Relaxed surfaces of Cu3PO4 (P-3m1)

Miller indices refer to the conventional cell with roughly a = 6.3 Å, c = 5.2 Å. A slab's termination, or an adsorbate's site, needn't be the most stable one. Unless it was free, the lattice is the bulk crystal's, which may come from another functional.

A (0001) slab (18 Cu, 24 O and 6 P atoms), relaxed in r2SCAN with the first 16 atoms held:
48
Lattice="6.3083 0 0 -3.1542 5.4631 0 0 0 27.8493" pbc="T T F"
O 0 2.205 12.342
O -1.245 4.361 12.342
O 1.245 4.361 12.342
Cu 1.26 0.728 12.689
Cu 5.048 0.728 12.689
Cu 3.154 4.008 12.689
P 0 3.642 12.91
O 3.154 1.821 13.402
O 0 3.642 14.447
P 3.154 1.821 14.939
Cu 0 1.455 15.16
Cu -1.894 4.736 15.16
Cu 1.894 4.736 15.16
O 1.909 1.102 15.507
O 4.399 1.102 15.507
O 3.154 3.259 15.507
O 0 2.193 7.071
O -1.255 4.367 7.071
O 1.255 4.367 7.071
Cu 1.246 0.719 7.468
Cu 5.062 0.719 7.468
Cu 3.154 4.024 7.468
P 0 3.642 7.622
O 3.154 1.821 8.133
O 0 3.642 9.167
P 3.154 1.821 9.671
Cu 0 1.463 9.886
Cu -1.887 4.731 9.886
Cu 1.887 4.731 9.886
O 1.909 1.102 10.239
O 4.399 1.102 10.239
O 3.154 3.259 10.239
O 0 2.205 17.61
O -1.245 4.361 17.61
O 1.245 4.361 17.61
Cu 1.267 0.732 17.964
Cu 5.041 0.732 17.964
Cu 3.154 4 17.964
P 0 3.642 18.179
O 3.154 1.821 18.683
O 0 3.642 19.716
P 3.154 1.821 20.227
Cu 0 1.439 20.381
Cu -1.908 4.744 20.381
Cu 1.908 4.744 20.381
O 1.899 1.097 20.778
O 4.409 1.097 20.778
O 3.154 3.27 20.778
